Relaxed structures: amorphous C95H5 at 3.220 g/cm³

A learned potential made each cell by melting and quenching, and DFT then relaxed it at 0 K.

A cell of the glass, at a fixed density (C100H6), relaxed in r2SCAN+rVV10:
106
Lattice="8.5386 0 0 0 8.5386 0 0 0 8.5386" pbc="T T T"
C 4.545 7.185 0.012
C 5.971 7.571 0.025
C 1.646 7.884 0.032
H 5.004 3.349 0.056
C 7.279 1.24 0.261
C 3.173 1.301 0.593
C 6.913 3.744 0.553
C 1.824 0.657 0.718
C 6.824 6.396 0.704
C 6.256 0.305 0.882
C 5.546 3.642 0.929
C 2.953 2.79 1.033
C 0.922 5.241 1.092
C 2.361 5.591 1.148
C 2.372 7.068 1.141
C 8.017 7.202 1.067
C 0.617 3.734 1.23
C 3.803 7.567 1.26
C 5.034 4.97 1.354
C 5.212 1.066 1.523
C 3.946 0.48 1.628
C 0.915 1.399 1.619
C 7.987 1.231 1.685
C 1.558 2.782 1.811
C 7.782 3.668 1.842
C 7.337 8.35 1.84
C 5.253 2.528 1.909
C 6.128 5.8 1.931
C 0.373 6.423 2.039
H 4.244 7.043 2.114
C 1.723 0.358 2.223
C 3.9 3.042 2.215
C 1.573 7.37 2.347
C 4.162 4.587 2.587
C 7.553 2.328 2.698
C 2.852 5.312 2.718
C 7.202 4.857 2.769
C 3.034 0.729 2.9
C 5.681 6.794 3.02
C 6.701 7.732 3.047
C 6.141 2.562 3.132
C 3.255 2.253 3.277
C 1.899 2.98 3.298
C 8.251 5.873 3.364
C 2.42 6.981 3.528
C 2.038 4.464 3.735
H 0.587 0.08 3.786
C 6.391 3.991 3.751
C 3.15 8.22 3.892
C 5.065 4.636 3.996
C 7.553 7.239 4.108
C 5.509 1.703 4.229
C 8.148 2.274 4.233
C 1.093 2.299 4.3
C 0.846 5.291 4.351
C 4.138 2.293 4.49
C 5.353 6.139 4.453
C 8.522 8.257 4.603
C 1.727 6.468 4.764
C 7.188 3.425 4.935
C 6.23 0.858 5.042
C 4.25 3.803 4.982
C 7.749 1.015 5.082
C 2.826 4.393 5.115
C 6.58 6.894 5.176
C 3.265 0.046 5.296
C 1.838 1.961 5.415
H 6.423 2.848 5.428
C 3.369 1.547 5.485
C 0.897 7.522 5.548
C 2.895 5.828 5.681
C 4.351 6.358 5.676
C 0.571 4.666 5.817
C 5.826 8.227 5.865
C 1.801 3.781 6.091
C 7.75 4.063 6.15
C 4.378 7.82 6.068
C 1.94 8.331 6.169
C 4.628 3.991 6.428
C 1.283 1.14 6.473
C 7.204 6.623 6.526
C 8.34 1.318 6.563
C 0.133 6.881 6.769
C 3.816 1.817 6.856
C 5.122 5.29 6.913
C 6.751 5.243 6.969
C 0.849 5.657 7.001
C 2.348 5.991 7.143
C 8.071 2.849 7.186
C 6.616 7.906 7.204
C 3.984 3.163 7.255
H 1.647 1.519 7.415
C 1.851 3.49 7.449
C 2.441 7.547 7.362
C 3.855 7.986 7.481
H 6.058 2.446 7.582
C 7.816 0.339 7.67
C 3.773 0.911 7.825
C 6.989 2.564 8.136
C 0.578 3.553 8.142
C 0.252 5.058 8.229
C 0.183 7.706 8.183
C 3.038 3.657 8.28
C 7.258 5.123 8.395
C 3.083 5.193 8.395
C 4.488 5.665 8.422

A cell of the glass, at a fixed density (C98H4), relaxed in r2SCAN+rVV10:
102
Lattice="8.4767 0 0 0 8.4767 0 0 0 8.4767" pbc="T T T"
C 7.994 1.467 0.036
C 4.121 1.818 0.126
C 6.902 6.715 0.132
C 2.639 1.439 0.237
C 0.841 6.48 0.163
C 5.296 0.945 0.37
C 3.229 6.103 0.351
C 5.059 7.983 0.422
C 1.033 7.92 0.476
C 3.568 7.606 0.693
C 6.04 3.678 1.016
C 0.66 4.303 1.002
C 2.187 4.048 1.06
C 5.234 5.023 1.065
H 7.057 3.924 1.264
C 6.217 6.17 1.339
C 4.679 1.685 1.51
C 0.688 5.694 1.479
C 8.274 1.794 1.579
C 2.932 5.247 1.571
C 2.282 1.638 1.743
C 5.757 7.531 1.822
C 0.295 3.216 1.984
C 0.978 8.07 2.039
C 1.903 3.029 2.078
C 1.003 1.026 2.22
C 5.439 2.733 2.19
C 3.477 7.967 2.211
C 3.557 1.027 2.345
C 4.224 4.952 2.292
C 1.946 5.884 2.423
C 7.079 8.241 2.369
C 6.796 5.653 2.519
C 8.19 7.493 2.515
C 8.157 5.996 2.557
C 7.43 1.23 2.751
C 2.179 7.398 2.77
C 4.734 7.423 2.959
C 4.572 3.625 3.064
C 6.31 2.02 3.357
C 4.538 5.998 3.426
C 2.088 3.407 3.467
C 8.225 3.666 3.475
C 0.394 1.357 3.565
C 1.672 4.993 3.623
C 0.142 5.16 3.715
C 5.935 5.503 3.722
C 3.723 1.374 3.803
C 3.475 2.892 3.959
C 0.874 2.739 4.102
C 5.565 4.11 4.097
C 6.853 3.239 4.212
C 2.265 7.762 4.238
C 5.456 8.126 4.171
C 5.269 1.119 4.262
C 2.845 0.44 4.637
H 8.462 7.934 4.783
C 2.187 5.404 4.925
C 3.757 5.626 4.912
C 8.012 5.815 5.017
C 6.474 6.013 5.032
C 6.143 7.458 5.155
C 4.634 4.45 5.319
C 1.724 6.829 5.319
C 3.719 3.127 5.467
C 0.231 7.12 5.483
C 1.206 2.904 5.553
C 5.491 1.477 5.722
C 7.435 3.436 5.746
H 4.26 7.54 5.802
C 1.383 4.423 5.908
C 8.349 4.728 5.902
C 2.638 0.819 6.022
H 8.284 1.403 5.95
C 3.906 6.59 6.14
C 2.399 2.272 6.217
C 4.675 2.395 6.218
C 5.699 5.103 6.221
C 8.471 2.435 6.253
C 6.589 7.967 6.537
C 2.499 6.936 6.614
C 6.329 0.908 6.686
C 6.613 4.088 6.925
C 8.049 7.537 6.901
C 2.516 8.347 6.991
C 4.978 6.073 7.128
C 7.861 4.882 7.308
C 1.647 4.622 7.382
C 4.65 2.858 7.643
C 1.985 2.381 7.725
C 0.388 2.541 7.711
C 3.86 4.018 7.847
C 2.032 6.035 7.819
C 8.024 6.304 7.825
C 5.802 7.212 7.755
C 6.51 1.603 8.033
C 6.047 3.093 8.034
C 2.511 3.711 8.115
C 0.348 4.069 8.051
C 8.373 0.023 8.184
C 4.366 5.298 8.283
C 2.443 8.474 8.444

A cell of the glass, at a fixed density (C99H6), relaxed in r2SCAN+rVV10:
105
Lattice="8.5101 0 0 0 8.5101 0 0 0 8.5101" pbc="T T T"
C 5.167 3.272 0.152
C 7.558 0.836 0.313
C 6.761 5.111 0.316
C 8.168 5.429 0.315
C 5.499 7.807 0.375
C 2.629 1.78 0.671
C 1.153 1.979 0.703
H 7.017 3.039 0.822
H 8.368 3.714 0.794
C 1.971 4.257 0.771
C 4.313 0.05 0.971
C 0.901 7.556 1.002
C 3.03 3.22 1.205
C 0.807 3.39 1.161
C 4.415 3.669 1.154
C 3.722 5.891 1.245
H 7.478 7.12 1.249
H 1.795 6.283 1.318
C 8.391 6.519 1.267
C 2.372 5.468 1.637
C 7.284 1.077 1.701
C 6.071 5.549 1.686
C 1.929 1.201 1.83
C 5.7 7.094 1.798
C 4.727 4.887 1.9
C 4.155 7.215 1.916
C 4.769 1.094 2.013
C 1.168 8.502 2.143
C 6.067 1.294 2.407
H 6.693 3.255 2.542
C 0.932 3.432 2.62
C 8.334 0.804 2.682
C 2.499 3.225 2.666
C 8.328 5.927 2.665
C 6.929 5.333 2.95
C 2.513 1.856 3.059
C 2.171 5.405 3.122
C 3.908 1.394 3.208
C 0.777 4.856 3.19
C 0.301 2.218 3.41
C 4.449 4.754 3.381
C 3.794 7.199 3.432
C 6.301 7.659 3.374
C 6.786 3.823 3.465
C 1.434 7.793 3.499
C 3.022 4.279 3.606
C 0.119 7.073 3.643
C 7.713 8.238 3.652
C 2.43 6.734 3.826
C 6.248 6.285 3.944
C 3.997 0.087 4.055
C 5.941 1.436 4.102
C 5.411 3.831 4.073
C 4.707 6.079 4.065
C 1.51 1.809 4.19
C 4.787 2.401 4.161
C 7.809 2.875 4.343
C 5.429 0.057 4.369
C 0.444 4.929 4.585
C 1.639 0.386 4.653
C 0.004 6.273 4.907
C 7.783 0.227 5.139
C 7.106 1.701 5.067
C 2.805 3.855 5.058
C 3.07 0.309 5.239
C 7.043 6.293 5.234
C 1.56 2.913 5.338
C 0.175 3.735 5.321
C 3.921 2.726 5.358
C 4.448 5.78 5.524
C 2.293 6.599 5.487
C 0.668 0.045 5.725
C 5.395 4.54 5.701
C 3.036 5.299 5.877
C 0.857 6.986 5.901
C 6.947 7.64 5.902
C 5.589 8.177 5.86
C 3.318 1.562 6.059
C 6.679 5.192 6.244
C 3.097 7.691 6.244
C 4.707 3.413 6.365
C 4.571 7.15 6.388
C 6.658 2.007 6.464
C 1.948 2.082 6.542
C 7.924 4.212 6.579
C 5.73 0.824 6.931
C 1.137 0.853 7.003
C 7.164 3.076 7.213
C 4.241 1.368 7.291
C 0.393 6.723 7.29
C 7.31 7.293 7.315
H 2.08 2.784 7.358
C 2.96 5.277 7.392
C 4.537 2.785 7.524
C 0.366 5.139 7.58
C 6.397 6.014 7.565
C 2.322 8.333 7.556
C 5.023 6.67 7.788
C 1.778 4.701 7.906
C 6.574 0.011 8.077
C 1.349 7.458 8.244
C 0.281 1.222 8.289
C 3.886 5.847 8.257
C 3.37 0.695 8.39
C 6.568 3.602 8.507

A cell of the glass, at a fixed density (C97H4), relaxed in r2SCAN+rVV10:
101
Lattice="8.4479 0 0 0 8.4479 0 0 0 8.4479" pbc="T T T"
C 4.566 0.489 0.013
C 1.783 0.194 0.119
C 0.859 2.573 0.061
C 4.392 6.404 0.155
C 3.325 2.84 0.396
C 4.067 4.135 0.417
C 8.149 7.109 0.385
C 0.363 8.332 0.43
C 5.987 0.817 0.667
C 5.524 4.272 0.723
C 8.146 2.049 0.794
C 1.946 3.139 0.962
C 6.815 6.975 0.984
C 6.218 3.154 1.14
C 1.962 4.654 1.071
C 2.463 0.229 1.402
C 3.87 0.626 1.394
C 7.988 4.743 1.416
C 0.153 0.832 1.575
C 5.537 2.048 1.634
C 4.037 2.089 1.558
C 7.554 3.279 1.638
C 3.336 4.835 1.646
C 4.244 6.04 1.659
H 2.431 7.643 1.693
C 6.329 8.227 1.733
C 5.514 5.173 1.989
C 6.887 5.818 2.022
H 0.911 6.931 1.993
C 0.905 4.893 2.146
C 1.541 1.017 2.292
C 1.897 2.532 2.368
C 4.778 8.301 2.494
C 7.643 0.364 2.586
C 3.363 2.665 2.818
C 1.178 6.312 2.844
C 4.106 6.933 2.89
C 3.554 4.166 3.025
C 7.935 2.946 3.108
C 0.932 3.509 3.085
C 5.878 1.943 3.176
C 4.972 4.549 3.305
C 7.327 1.584 3.405
C 7.221 6.292 3.442
C 2.5 6.97 3.493
C 1.651 0.248 3.623
C 4.957 0.877 3.674
H 7.204 4.663 3.653
C 0.131 8.277 3.845
C 0.124 6.709 3.903
C 5.677 3.32 4.008
C 4.899 5.982 4.048
C 3.791 1.838 4.056
C 7.145 3.721 4.134
C 1.466 3.796 4.448
C 2.795 4.533 4.394
C 6.305 6.167 4.419
C 2.546 1.226 4.624
C 7.794 0.946 4.721
C 2.704 6.118 4.803
C 5.406 0.108 4.879
C 1.667 2.422 5.221
C 4.659 2.84 5.152
C 0.444 6.178 5.312
C 4.074 6.307 5.301
C 6.655 0.184 5.432
C 0.634 4.63 5.437
C 4.213 7.86 5.386
C 3.054 0.19 5.549
C 7.651 4.114 5.483
C 3.639 3.909 5.603
C 0.269 1.805 5.699
C 6.763 5.537 5.78
C 1.693 6.633 5.872
C 7.794 6.523 6.343
C 1.929 8.111 6.281
C 2.492 3.138 6.37
C 4.304 5.151 6.426
C 5.245 2.17 6.538
C 7.783 2.96 6.492
C 7.183 7.869 6.579
C 0.801 0.813 6.707
C 5.756 5.267 6.773
C 1.451 4.161 6.856
H 4.414 7.515 6.974
C 6.568 2.337 7.139
C 4.275 1.496 7.293
C 1.605 6.351 7.437
C 7.974 0.324 7.5
C 2.971 2.178 7.475
C 0.259 3.594 7.57
C 2.396 7.671 7.678
C 1.643 1.468 7.783
C 3.686 5.195 7.85
C 0.057 6.193 7.751
C 2.164 5.117 7.919
C 3.934 7.626 7.938
C 6.343 4.982 8.115
C 7.103 1.404 8.203
C 5.886 6.372 8.234
C 7.938 4.834 8.289

A cell of the glass, at a fixed density (C99H6), relaxed in r2SCAN+rVV10:
105
Lattice="8.5101 0 0 0 8.5101 0 0 0 8.5101" pbc="T T T"
C 3.394 6.733 0.054
C 8.13 3.565 0.197
C 3.848 3.541 0.253
C 7.295 8.391 0.338
C 2.238 7.723 0.385
C 4.846 0.224 0.475
C 7.074 2.592 0.61
C 7.484 4.914 0.593
C 0.926 7.105 0.551
C 5.928 4.682 0.742
C 4.673 2.546 0.944
C 0.909 3.425 0.853
C 1.747 4.631 0.853
H 5.743 6.68 0.892
C 6.202 0.095 1.065
H 7.561 1.803 1.148
C 1.526 2.22 1.094
C 8.49 8.104 1.067
C 3.208 4.464 1.329
C 3.831 5.916 1.334
C 5.914 3.273 1.376
C 1.038 5.827 1.511
C 5.368 5.85 1.492
C 3.847 0.478 1.571
C 2.683 8.19 1.716
C 8.167 5.31 1.857
C 0.258 0.256 2.181
C 4.184 1.732 2.167
C 3.163 6.789 2.369
C 6.275 0.351 2.473
C 1.828 1.952 2.523
C 1.658 0.453 2.579
C 3.317 3.921 2.806
C 1.89 6.092 2.79
C 5.862 3.05 2.873
C 5.954 6.078 2.921
C 5.475 1.543 3.014
C 3.14 2.413 2.98
C 7.481 5.862 3.04
C 7.701 0.664 3.121
C 8.075 4.442 3.092
C 5.579 7.518 3.273
C 7.185 3.26 3.395
C 2.211 4.749 3.54
C 4.036 7.242 3.521
C 4.696 3.916 3.626
C 8.017 2.06 3.666
C 0.944 2.488 3.655
C 1.24 7.058 3.697
C 0.865 4.022 3.799
C 8.215 6.879 3.818
C 1.944 8.387 3.94
C 5.188 5.26 3.995
C 3.386 8.402 3.977
C 7.647 8.178 4.284
C 5.465 0.986 4.501
C 3.233 2.167 4.5
C 6.113 8.098 4.546
C 4.004 6.14 4.589
C 3.994 0.877 4.806
C 7.271 2.669 4.827
H 5.9 5.106 4.795
C 1.697 2.043 4.942
C 2.703 5.255 4.887
C 0.657 6.704 4.94
C 4.153 3.287 5.039
C 1.457 0.536 5.269
C 0.588 4.219 5.294
C 0.225 8.126 5.448
C 6.194 1.84 5.511
C 7.697 3.823 5.587
C 1.292 5.565 5.602
C 5.87 7.227 5.721
C 3.385 4.303 5.857
C 4.575 6.516 5.927
C 1.283 3.042 6.019
C 5.054 2.667 6.101
C 3.823 0.549 6.263
C 7.035 6.769 6.252
H 2.421 7.539 6.307
C 2.393 0.097 6.447
C 6.802 4.29 6.465
H 0.601 2.503 6.678
C 8.135 7.69 6.728
C 4.548 7.802 6.704
C 2.378 3.625 6.837
C 4.145 5.284 6.811
C 6.847 1.294 6.863
C 7.081 5.598 6.928
C 1.475 5.866 7.042
C 4.158 1.806 7.056
C 5.777 3.465 7.106
C 7.43 0.212 7.432
C 2.943 5.829 7.534
H 8.204 3.525 7.633
C 3.024 2.637 7.704
C 0.403 6.702 7.723
C 1.978 4.749 7.821
C 2.105 0.345 7.899
C 6.305 2.197 7.895
C 4.938 4.367 7.951
C 7.791 5.807 8.034
C 4.467 7.639 8.075
C 5.001 1.602 8.323
C 2.101 1.617 8.404

A cell of the glass, at a fixed density (C100H6), relaxed in r2SCAN+rVV10:
106
Lattice="8.5386 0 0 0 8.5386 0 0 0 8.5386" pbc="T T T"
C 0.902 2.113 0.122
H 0.387 6.997 0.114
C 5.065 0.832 0.331
C 8.33 3.112 0.32
C 6.944 6.462 0.26
C 0.169 4.528 0.512
C 4.061 7.137 0.637
C 2.244 0.074 0.73
C 7.52 1.056 0.947
C 1.955 6.101 0.927
C 3.799 0.066 0.955
C 6.1 4.532 1.033
H 4.09 3.215 1.132
C 7.459 5.271 1.112
C 6.201 0.343 1.167
C 3.699 4.22 1.189
C 1.37 1.256 1.356
C 7.476 2.56 1.372
C 6.168 3.129 1.422
C 6.395 7.331 1.381
C 1.631 7.395 1.469
C 1.271 4.883 1.585
C 4.974 6.655 1.691
C 4.936 5.083 1.786
C 0.03 0.635 1.931
C 2.526 4.185 2.214
C 0.308 7.76 2.228
C 5.486 2.413 2.361
H 3.162 6.104 2.39
C 4.124 0.218 2.474
C 5.669 0.953 2.479
C 7.457 7.118 2.549
C 7.619 5.64 2.573
C 1.856 1.625 2.772
C 4.412 7.409 2.824
C 7.944 2.727 2.873
C 0.494 5.139 2.857
C 1.556 7.38 3.039
C 2.864 5.37 3.122
C 8.059 1.298 3.24
C 2.266 3 3.211
C 5.126 4.632 3.232
C 3.06 0.902 3.342
C 4.829 3.095 3.443
C 6.619 4.807 3.384
C 0.201 3.829 3.506
C 6.636 0.677 3.64
C 1.554 5.94 3.606
C 3.478 2.402 3.804
C 7.034 7.699 3.912
C 7.389 3.79 4.018
C 4.075 5.4 4.027
C 2.294 8.194 4.134
C 0.631 1.205 4.183
C 4.483 6.921 4.161
C 1.292 3.377 4.359
C 5.893 7.014 4.693
C 6.082 1.438 4.817
C 5.241 2.681 4.894
C 0.96 8.501 4.932
C 3.318 7.526 5.034
C 8.186 7.679 5.014
C 1.506 5.753 5.111
C 0.827 2.231 5.207
C 3.74 2.524 5.241
C 7.311 3.872 5.531
C 1.691 4.258 5.471
C 3.84 5.082 5.462
C 0.143 6.288 5.55
C 3.131 3.828 5.849
C 6.208 5.997 5.784
C 2.809 6.277 5.759
C 7.533 5.378 5.885
C 6.561 1.148 5.998
C 5.893 3.517 5.987
C 6.034 7.427 6.13
C 3.308 1.456 6.192
C 8.327 3.026 6.225
C 5.118 4.991 6.213
C 7.278 8.378 6.178
C 3.582 8.491 6.245
C 1.745 1.658 6.326
C 1.174 0.211 6.517
C 0.918 3.835 6.74
C 4.813 7.804 6.887
C 8.437 5.98 6.98
C 6.227 2.29 7.057
C 2.705 6.647 7.215
C 2.328 8.092 7.22
C 8.3 8.472 7.287
C 1.685 2.741 7.419
C 3.087 3.394 7.371
C 3.762 2.08 7.522
C 7.658 2.462 7.506
H 6.695 4.714 7.615
C 4.683 5.334 7.636
H 5.252 8.463 7.591
C 0.769 4.99 7.672
C 4.152 6.735 7.74
C 5.121 1.847 7.972
C 8.119 7.059 7.952
C 8.208 1.18 8.133
C 2.147 5.609 8.095
H 3.182 1.612 8.292
C 3.394 4.564 8.251
C 6.022 5.237 8.262
